Relaxed surfaces of Zr3Ni (Cmcm)

Miller indices refer to the conventional cell with roughly a = 3.2 Å, b = 10.7 Å, c = 9.2 Å. A slab's termination, or an adsorbate's site, needn't be the most stable one. Unless it was free, the lattice is the bulk crystal's, which may come from another functional.

A (010) slab (4 Ni and 12 Zr atoms), relaxed in r2SCAN:
16
Lattice="3.2382 0 0 0 9.1715 0 0 0 23.9785" pbc="T T F"
Zr 0 6.879 7.705
Zr 1.619 0.48 8.102
Zr 1.619 4.106 8.102
Ni 0 2.293 8.968
Ni 1.619 6.879 9.635
Zr 0 5.023 10.56
Zr 0 8.735 10.56
Zr 1.619 2.293 11.106
Zr 1.619 6.879 12.873
Zr 0 0.437 13.418
Zr 0 4.149 13.418
Ni 1.619 2.293 14.344
Ni 0 6.879 15.011
Zr 1.619 5.065 15.876
Zr 1.619 8.692 15.876
Zr 0 2.293 16.273

A (010) slab with H added as an adsorbate (1 H, 8 Ni and 24 Zr atoms), relaxed in r2SCAN with the first 16 atoms held:
33
Lattice="6.4765 0 0 0 9.1715 0 0 0 23.9785" pbc="T T F"
Zr 0 6.879 6.455
Zr 3.238 6.879 6.455
Zr 1.619 0.48 6.852
Zr 4.857 0.48 6.852
Zr 1.619 4.106 6.852
Zr 4.857 4.106 6.852
Ni 0 2.293 7.718
Ni 3.238 2.293 7.718
Ni 1.619 6.879 8.385
Ni 4.857 6.879 8.385
Zr 0 5.023 9.31
Zr 3.238 5.023 9.31
Zr 0 8.735 9.31
Zr 3.238 8.735 9.31
Zr 1.619 2.293 9.856
Zr 4.857 2.293 9.856
Zr 1.644 6.875 11.616
Zr 4.832 6.875 11.616
Zr 0 4.172 12.15
Zr 0 0.428 12.163
Zr 3.238 0.462 12.187
Zr 3.238 4.123 12.164
Ni 1.532 2.3 13.099
Ni 4.944 2.3 13.099
Ni 0 6.887 13.717
Ni 3.238 6.883 13.763
Zr 1.613 5.108 14.597
Zr 4.863 5.108 14.597
Zr 1.592 8.725 14.664
Zr 4.884 8.725 14.664
Zr 3.238 2.328 14.92
Zr 0 2.237 15.116
H 0 0.291 15.899

A (010) slab with H added as an adsorbate (1 H, 8 Ni and 24 Zr atoms), relaxed in r2SCAN with the first 16 atoms held:
33
Lattice="6.4765 0 0 0 9.1715 0 0 0 23.9785" pbc="T T F"
Zr 0 6.879 6.455
Zr 3.238 6.879 6.455
Zr 1.619 0.48 6.852
Zr 4.857 0.48 6.852
Zr 1.619 4.106 6.852
Zr 4.857 4.106 6.852
Ni 0 2.293 7.718
Ni 3.238 2.293 7.718
Ni 1.619 6.879 8.385
Ni 4.857 6.879 8.385
Zr 0 5.023 9.31
Zr 3.238 5.023 9.31
Zr 0 8.735 9.31
Zr 3.238 8.735 9.31
Zr 1.619 2.293 9.856
Zr 4.857 2.293 9.856
Zr 1.619 6.873 11.613
Zr 4.857 6.884 11.61
Zr 0.001 0.433 12.17
Zr 3.237 0.433 12.17
Zr 3.246 4.145 12.174
Zr 6.468 4.145 12.174
Ni 1.619 2.298 13.07
Ni 4.857 2.298 13.116
Ni 0.025 6.858 13.75
Ni 3.213 6.858 13.75
Zr 1.619 5.044 14.649
Zr 4.857 5.095 14.634
Zr 4.857 8.635 14.555
Zr 1.619 8.702 14.658
Zr 0.047 2.303 15.027
Zr 3.191 2.303 15.027
H 1.619 1.181 15.971

A (010) slab with H added as an adsorbate (1 H, 8 Ni and 24 Zr atoms), relaxed in r2SCAN with the first 16 atoms held:
33
Lattice="6.4765 0 0 0 9.1715 0 0 0 23.9785" pbc="T T F"
Zr 0 6.879 6.455
Zr 3.238 6.879 6.455
Zr 1.619 0.48 6.852
Zr 4.857 0.48 6.852
Zr 1.619 4.106 6.852
Zr 4.857 4.106 6.852
Ni 0 2.293 7.718
Ni 3.238 2.293 7.718
Ni 1.619 6.879 8.385
Ni 4.857 6.879 8.385
Zr 0 5.023 9.31
Zr 3.238 5.023 9.31
Zr 0 8.735 9.31
Zr 3.238 8.735 9.31
Zr 1.619 2.293 9.856
Zr 4.857 2.293 9.856
Zr 1.619 6.878 11.625
Zr 4.86 6.878 11.606
Zr 0 0.437 12.183
Zr 3.239 0.442 12.17
Zr 3.238 4.147 12.169
Zr 6.475 4.153 12.185
Ni 1.639 2.294 13.087
Ni 4.838 2.294 13.087
Ni 3.274 6.882 13.746
Ni 6.439 6.873 13.773
Zr 4.829 5.02 14.638
Zr 1.641 5.067 14.612
Zr 1.636 8.694 14.614
Zr 4.841 8.736 14.642
Zr 0 2.294 14.989
Zr 3.243 2.3 15.07
H 0.051 7.023 15.37
